Relaxed structures: Cmcm BaPd(010) on I4/mcm Ta2Ni(110)

2 cells of BaPd(010) on 2 of Ta2Ni(110), with [001] along [001]; the film is strained by +4.8% and −0.8% in the plane and −2.8% along its normal. The learned potential PET-MAD placed the film on the substrate, for up to three pairs of terminations. DFT then relaxed up to 6 Å on each side of the interface, with the rest of the substrate held and the rest of the film rigid, and the same atoms of each slab alone.

The strained slab of Cmcm BaPd(010) alone (8 Ba and 8 Pd atoms), relaxed in r2SCAN+rVV10:
16
Lattice="4.8313 0 0 0 8.721 0 0 0 22.4" pbc="T T F"
Ba 1.129 2.205 6.726
Ba 1.133 6.566 6.726
Pd 3.544 0.024 7.748
Pd 3.534 4.385 7.748
Pd 1.128 0.026 9.075
Pd 1.119 4.386 9.074
Ba 3.542 2.205 9.969
Ba 3.543 6.566 9.969
Ba 1.126 0.022 12.425
Ba 1.126 4.383 12.425
Pd 3.544 2.207 13.266
Pd 3.544 6.568 13.266
Pd 1.131 2.2 14.647
Pd 1.131 6.561 14.647
Ba 3.547 0.024 15.652
Ba 3.547 4.384 15.652

The interface (8 Ba, 12 Ni, 8 Pd and 24 Ta atoms), relaxed in r2SCAN+rVV10:
52
Lattice="4.8313 0 0 0 8.721 0 0 0 35.84" pbc="T T F"
Ta 2.418 0.849 6.655
Ta 2.416 3.518 6.656
Ta 0.002 5.21 6.655
Ta 0 7.878 6.656
Ta 0.001 2.183 7.671
Ta 2.416 6.543 7.671
Ni 1.209 0.001 8.698
Ni 1.208 4.36 8.698
Ni 3.625 4.361 8.698
Ni 3.624 8.72 8.698
Ta 2.414 2.181 9.417
Ta 4.829 6.541 9.417
Ta 0.001 0.805 10.85
Ta 2.416 5.166 10.85
Ta 4.83 3.561 10.852
Ta 2.415 7.921 10.852
Ta 2.416 2.18 12.199
Ta 0 6.541 12.199
Ni 1.208 0 12.992
Ni 3.623 0 12.992
Ni 1.208 4.36 12.992
Ni 3.623 4.36 12.992
Ta 0 2.18 13.734
Ta 2.415 6.541 13.815
Ta 2.415 0.786 15.168
Ta 2.414 3.574 15.168
Ta 4.83 5.162 15.215
Ta 4.83 7.92 15.215
Ta 4.83 2.181 16.4
Ta 2.411 6.541 16.587
Ni 1.188 0.002 17.434
Ni 3.638 0.002 17.434
Ni 1.188 4.359 17.433
Ni 3.638 4.36 17.433
Ta 2.415 2.181 17.846
Ta 4.826 6.541 18.134
Pd 4.828 2.186 19.039
Ba 2.4 4.496 20.419
Ba 2.399 8.591 20.42
Pd 4.816 6.543 20.888
Pd 2.381 6.544 22.805
Pd 2.378 2.184 22.878
Ba 4.801 0.044 23.51
Ba 4.801 4.322 23.509
Ba 2.385 2.183 26.08
Ba 2.385 6.543 26.08
Pd 4.803 0.007 26.922
Pd 4.803 4.368 26.922
Pd 2.39 0 28.302
Pd 2.39 4.36 28.302
Ba 4.806 2.184 29.307
Ba 4.806 6.544 29.307

The interface (8 Ba, 12 Ni, 8 Pd and 24 Ta atoms), relaxed in r2SCAN+rVV10:
52
Lattice="4.8313 0 0 0 8.721 0 0 0 35.84" pbc="T T F"
Ta 0.003 2.179 6.592
Ta 2.419 6.54 6.592
Ta 2.42 0.768 7.723
Ta 2.418 3.586 7.724
Ta 0.004 5.128 7.723
Ta 0.002 7.947 7.724
Ta 4.83 2.18 9.138
Ta 2.414 6.54 9.138
Ni 1.211 0 9.884
Ni 1.21 4.358 9.883
Ni 3.627 4.361 9.884
Ni 3.626 8.719 9.883
Ta 2.416 2.181 10.718
Ta 0.001 6.541 10.718
Ta 0 0.794 12.068
Ta 0 3.567 12.068
Ta 2.416 5.154 12.068
Ta 2.416 7.927 12.068
Ta 2.416 2.18 13.454
Ta 0 6.541 13.454
Ni 1.207 4.372 14.252
Ni 3.625 4.372 14.252
Ni 1.206 8.71 14.252
Ni 3.625 8.71 14.252
Ta 0 2.18 15.002
Ta 2.416 6.541 15.066
Ta 2.416 0.778 16.384
Ta 2.416 3.582 16.384
Ta 0 5.15 16.448
Ta 4.831 7.932 16.448
Ta 0.003 2.18 17.621
Ta 2.415 6.542 17.763
Ni 1.254 0.099 18.594
Ni 3.571 0.099 18.593
Ni 1.255 4.263 18.593
Ni 3.572 4.264 18.593
Ba 4.828 6.543 20.432
Ba 4.821 2.182 20.809
Pd 2.411 4.438 20.917
Pd 2.41 8.649 20.918
Pd 0.004 4.412 22.848
Pd 0.004 8.673 22.849
Ba 2.417 6.542 23.555
Ba 2.414 2.182 23.662
Ba 4.831 0.002 26.131
Ba 4.831 4.362 26.131
Pd 2.418 2.187 26.973
Pd 2.418 6.548 26.973
Pd 0.004 2.18 28.353
Pd 0.004 6.54 28.353
Ba 2.42 0.003 29.358
Ba 2.42 4.363 29.358
